Relaxed surfaces of SbTi5 (C2/m)

Miller indices refer to the conventional cell with roughly a = 9.8 Å, b = 4.6 Å, c = 5.7 Å, beta = 125.3°. A slab's termination, or an adsorbate's site, needn't be the most stable one. Unless it was free, the lattice is the bulk crystal's, which may come from another functional.

A (010) slab (5 Sb and 25 Ti atoms, net moment 22.3 μB), relaxed in r2SCAN:
30
Lattice="5.7304 0 0 0.0314 8.1183 0 0 0 23.9472" pbc="T T F"
Sb 0 0 7.299
Ti 1.628 2.676 7.382
Ti 4.44 2.684 7.428
Ti 1.322 5.434 7.428
Ti 4.134 5.442 7.382
Ti 2.865 0 7.49
Ti 1.073 1.419 9.645
Ti 0.016 4.059 9.558
Ti 4.689 6.699 9.645
Ti 3.91 1.302 9.678
Sb 2.881 4.059 9.669
Ti 1.852 6.816 9.678
Sb 0 0 11.974
Ti 2.865 0 11.974
Ti 1.781 2.658 11.974
Ti 4.676 2.748 11.974
Ti 1.086 5.37 11.974
Ti 3.981 5.46 11.974
Ti 3.91 1.302 14.27
Ti 1.073 1.419 14.302
Sb 2.881 4.059 14.278
Ti 4.689 6.699 14.302
Ti 1.852 6.816 14.27
Ti 0.016 4.059 14.389
Ti 2.865 0 16.457
Ti 4.44 2.684 16.519
Ti 1.322 5.434 16.519
Sb 0 0 16.648
Ti 1.628 2.676 16.566
Ti 4.134 5.442 16.566

A (310) slab (5 Sb and 25 Ti atoms, net moment 14.1 μB), relaxed in r2SCAN with the first 6 atoms held:
30
Lattice="5.7304 0 0 -2.8495 8.0359 0 0 0 24.1139" pbc="T T F"
Ti 4.631 1.267 12.038
Ti -1.774 6.635 12.021
Ti 1.743 1.236 12.093
Ti -0.016 3.935 12.057
Sb 2.85 3.935 12.057
Ti 1.068 6.603 12.076
Sb -0.411 3.707 7.112
Ti 4.257 1.05 7.413
Ti 1.418 1.238 7.597
Ti 2.463 3.822 7.563
Ti 0.869 6.337 7.587
Ti -2.058 6.465 7.675
Ti 3.794 2.624 9.592
Ti -0.739 5.194 9.646
Ti 5.697 0.016 9.704
Ti 0.876 2.755 9.702
Ti 2.136 5.406 9.724
Sb -0.026 7.967 9.787
Sb 2.876 7.939 14.327
Ti 3.563 2.465 14.39
Ti -0.907 5.116 14.412
Ti 0.002 7.854 14.41
Ti 0.707 2.676 14.468
Ti 1.905 5.246 14.522
Ti 2.027 1.406 16.439
Ti 4.83 1.533 16.527
Ti -1.449 6.632 16.516
Ti 3.236 4.048 16.551
Ti 1.442 6.821 16.701
Sb 0.379 4.164 17.002

A (110) slab (3 Sb and 15 Ti atoms, net moment 7.9 μB), relaxed in r2SCAN with the first 6 atoms held:
18
Lattice="5.4718 0 0 -2.4876 4.8921 0 0 0 25.4351" pbc="T T F"
Ti 3 0.212 11.399
Ti -1.015 2.706 11.368
Sb 1.565 2.383 12.718
Ti -2.415 4.829 12.718
Ti 0.13 4.555 14.036
Ti 4.144 2.061 14.067
Ti 2.399 4.049 7.591
Ti 0.904 1.64 7.666
Sb 3.638 1.604 7.817
Ti -0.313 4.025 8.871
Ti -0.099 0.507 9.9
Ti 1.969 2.731 9.938
Ti 1.161 2.036 15.497
Ti 3.229 4.259 15.535
Ti 3.443 0.741 16.564
Sb -0.509 3.163 17.618
Ti 0.731 0.718 17.844
Ti 2.225 3.127 17.769

A (001) slab (6 Sb and 30 Ti atoms, net moment 25.2 μB), relaxed in r2SCAN with the first 14 atoms held:
36
Lattice="5.4718 0 0 -1.5649 8.3814 0 0 0 28.7704" pbc="T T F"
Sb 4.938 2.8 12.04
Sb 1.419 6.99 12.04
Ti 2.358 4.002 12.733
Ti -1.16 8.193 12.733
Ti 3.502 0.918 13.747
Ti -0.016 5.109 13.747
Ti 0.958 2.104 14.385
Ti 2.911 6.295 14.385
Ti 3.885 3.29 15.023
Ti 0.367 7.481 15.023
Ti 5.029 0.206 16.037
Ti 1.511 4.397 16.037
Sb 2.45 1.409 16.73
Sb 4.403 5.599 16.73
Sb -1.491 8.312 7.441
Ti 2.861 0.801 8.121
Ti -0.248 5.574 8.171
Ti 0.574 2.383 8.948
Ti 2.522 6.414 9.029
Ti 3.381 3.533 9.565
Ti -0.039 7.636 9.746
Ti 4.463 0.509 10.284
Ti 0.882 4.671 10.413
Ti 2.032 1.636 11.25
Ti 3.954 5.771 11.309
Ti -0.085 2.628 17.462
Ti 1.837 6.763 17.521
Ti 2.987 3.728 18.358
Ti -0.594 7.89 18.487
Ti 3.908 0.763 19.024
Ti 0.488 4.866 19.206
Ti 1.348 1.985 19.741
Ti 3.295 6.016 19.822
Ti 4.117 2.824 20.6
Ti 1.008 7.598 20.649
Sb 5.361 0.087 21.329

A (20-1) slab (6 Sb and 30 Ti atoms, net moment 10.3 μB), relaxed in r2SCAN with the first 12 atoms held:
36
Lattice="5.4882 0 0 1.593 8.3868 0 0 0 26.5907" pbc="T T F"
Ti 0.111 0.051 12.023
Ti 3.651 4.245 12.023
Sb 3.013 1.399 12.118
Sb 1.065 5.593 12.118
Ti 5.915 2.747 12.213
Ti 3.967 6.94 12.213
Ti 2.089 3.519 14.342
Ti 5.629 7.712 14.342
Ti 1.509 0.701 14.455
Ti 5.049 4.894 14.455
Ti 4.47 2.076 14.568
Ti 2.522 6.269 14.568
Sb 3.068 6.38 6.451
Sb 0.639 2.854 7.536
Ti 5.432 0.055 7.628
Ti 3.378 3.793 7.596
Ti 5.795 5.894 7.552
Ti 2.716 0.331 7.689
Ti 2.895 6.442 9.347
Ti 4.354 1.949 9.634
Ti 4.988 4.648 9.699
Ti 1.443 0.864 9.763
Ti 5.627 7.564 9.815
Ti 2.153 3.676 9.906
Ti 2.93 1.388 16.834
Ti 0.548 2.787 16.803
Sb 3.531 4.211 16.757
Ti 4.107 7.03 16.807
Sb 7.041 8.354 16.765
Ti 6.453 5.527 16.851
Ti 1.567 0.792 19.043
Ti 4.497 2.029 19.019
Ti 2.532 6.367 19.028
Ti 2.038 3.524 19.068
Ti 5.116 4.886 19.089
Ti 5.552 7.677 19.099

A (100) slab (6 Sb and 30 Ti atoms, net moment 14 μB), relaxed in r2SCAN with the first 12 atoms held:
36
Lattice="7.3631 0 0 1.5564 7.1967 0 0 0 25.6077" pbc="T T F"
Ti 5.075 1.124 11.409
Ti 2.171 4.722 11.409
Ti 7.322 2.938 11.472
Ti 4.419 6.536 11.472
Sb 0.024 0.02 12.804
Ti 2.254 1.819 12.804
Sb 4.484 3.618 12.804
Ti 6.714 5.417 12.804
Ti 4.549 0.7 14.135
Ti 1.646 4.298 14.135
Ti 6.797 2.514 14.199
Ti 3.894 6.112 14.199
Sb 1.123 3.877 7.463
Ti 1.445 1.033 7.62
Ti 5.774 4.793 7.618
Ti 3.838 2.907 7.713
Ti 8.112 6.735 7.71
Sb 3.945 0.212 8.749
Ti 6.485 2.263 8.903
Ti 3.095 5.468 8.868
Ti 2.234 2.428 9.849
Ti 7.304 5.269 9.848
Ti 0.428 0.334 10.045
Ti 4.877 3.948 10.045
Ti 4.091 3.289 15.562
Ti 8.54 6.902 15.563
Ti 1.665 1.967 15.76
Ti 6.735 4.808 15.758
Ti 5.874 1.768 16.74
Ti 2.483 4.973 16.705
Sb 5.024 7.024 16.859
Ti 0.856 0.501 17.897
Ti 5.13 4.33 17.895
Ti 3.194 2.443 17.99
Ti 7.523 6.203 17.988
Sb 7.845 3.359 18.145

A (11-2) slab (5 Sb and 25 Ti atoms, net moment 4.3 μB), relaxed in r2SCAN with the first 6 atoms held:
30
Lattice="5.4718 0 0 1.4193 8.4179 0 0 0 24.3015" pbc="T T F"
Ti 3.885 7.007 12.02
Ti 5.877 2.843 12.056
Ti 0.092 0.073 12.245
Sb 2.984 1.458 12.151
Ti 0.958 5.667 12.151
Ti 3.502 4.327 12.282
Sb 5.327 0.532 7.213
Ti 2.681 1.723 7.608
Ti 5.795 3.317 7.564
Ti 3.251 4.516 7.6
Ti 6.413 6.127 7.68
Ti 3.742 7.342 7.695
Ti 1.428 0.656 9.717
Ti 4.471 2.138 9.711
Ti 2.015 3.482 9.81
Ti 5.495 7.86 9.807
Sb 4.964 4.965 9.862
Ti 2.407 6.238 9.886
Ti 4.98 5.096 14.415
Sb 2.424 6.369 14.44
Ti 1.892 3.474 14.495
Ti 5.373 7.852 14.491
Ti 1.498 0.778 14.59
Ti 4.541 2.26 14.585
Ti 3.646 3.992 16.606
Ti 0.974 5.207 16.621
Ti 3.287 1.193 16.693
Ti 4.137 6.818 16.702
Ti 1.592 8.017 16.738
Sb 0.642 2.384 17.089
